Relaxed structures: P-3m1 MgCl2(0001) on P42/mnm SnO2(100)

8 cells of MgCl2(0001) on 6 of SnO2(100), with [1-100] along [001]; the film is strained by +2.4% and −1.4% in the plane and −0.1% along its normal. The learned potential PET-MAD placed the film on the substrate, for up to three pairs of terminations. DFT then relaxed up to 6 Å on each side of the interface, with the rest of the substrate held and the rest of the film rigid, and the same atoms of each slab alone.

The strained slab of P-3m1 MgCl2(0001) alone (64 Cl and 32 Mg atoms), relaxed in r2SCAN+rVV10:
96
Lattice="6.4097 0 0 0 14.2559 0 0 0 33.6" pbc="T T F"
Cl 3.23 1.503 6.686
Cl 0.028 3.285 6.683
Cl 3.231 5.065 6.683
Cl 0.025 6.848 6.684
Cl 3.229 8.629 6.683
Cl 0.026 10.412 6.684
Cl 3.231 12.193 6.685
Cl 0.026 13.976 6.683
Mg 1.096 1.505 8.053
Mg 4.303 3.286 8.053
Mg 1.097 5.068 8.053
Mg 4.3 6.849 8.053
Mg 1.095 8.632 8.052
Mg 4.301 10.413 8.053
Mg 1.096 12.196 8.053
Mg 4.301 13.978 8.052
Cl 5.376 1.502 9.411
Cl 2.173 3.286 9.41
Cl 5.377 5.068 9.411
Cl 2.171 6.85 9.412
Cl 5.375 8.629 9.412
Cl 2.171 10.412 9.411
Cl 5.375 12.195 9.41
Cl 2.171 13.977 9.411
Cl 1.04 1.504 12.541
Cl 4.245 3.286 12.541
Cl 1.04 5.068 12.541
Cl 4.245 6.85 12.541
Cl 1.04 8.632 12.541
Cl 4.245 10.414 12.541
Cl 1.04 12.195 12.541
Cl 4.245 13.977 12.541
Mg 5.317 1.504 13.901
Mg 2.112 3.286 13.901
Mg 5.317 5.068 13.901
Mg 2.112 6.85 13.901
Mg 5.317 8.632 13.901
Mg 2.112 10.414 13.901
Mg 5.317 12.196 13.901
Mg 2.112 13.978 13.901
Cl 3.183 1.504 15.262
Cl 6.388 3.286 15.262
Cl 3.183 5.068 15.262
Cl 6.388 6.85 15.262
Cl 3.183 8.632 15.262
Cl 6.388 10.414 15.262
Cl 3.183 12.195 15.262
Cl 6.388 13.977 15.262
Cl 1.04 1.504 18.377
Cl 4.245 3.286 18.377
Cl 1.04 5.068 18.377
Cl 4.245 6.85 18.377
Cl 1.04 8.632 18.377
Cl 4.245 10.414 18.377
Cl 1.04 12.195 18.377
Cl 4.245 13.977 18.377
Mg 5.317 1.504 19.737
Mg 2.112 3.286 19.737
Mg 5.317 5.068 19.737
Mg 2.112 6.85 19.737
Mg 5.317 8.632 19.737
Mg 2.112 10.414 19.737
Mg 5.317 12.196 19.737
Mg 2.112 13.978 19.737
Cl 3.183 1.504 21.098
Cl 6.388 3.286 21.098
Cl 3.183 5.068 21.098
Cl 6.388 6.85 21.098
Cl 3.183 8.632 21.098
Cl 6.388 10.414 21.098
Cl 3.183 12.195 21.098
Cl 6.388 13.977 21.098
Cl 1.079 1.502 24.186
Cl 4.284 3.284 24.186
Cl 1.079 5.066 24.186
Cl 4.284 6.848 24.186
Cl 1.079 8.63 24.186
Cl 4.284 10.412 24.186
Cl 1.079 12.194 24.186
Cl 4.284 13.976 24.186
Mg 5.355 1.504 25.545
Mg 2.15 3.286 25.545
Mg 5.355 5.068 25.545
Mg 2.15 6.85 25.545
Mg 5.355 8.632 25.545
Mg 2.15 10.414 25.545
Mg 5.355 12.195 25.545
Mg 2.15 13.977 25.545
Cl 3.224 1.504 26.917
Cl 0.019 3.286 26.917
Cl 3.224 5.068 26.917
Cl 0.019 6.85 26.917
Cl 3.224 8.632 26.917
Cl 0.019 10.414 26.917
Cl 3.224 12.196 26.917
Cl 0.019 13.978 26.917
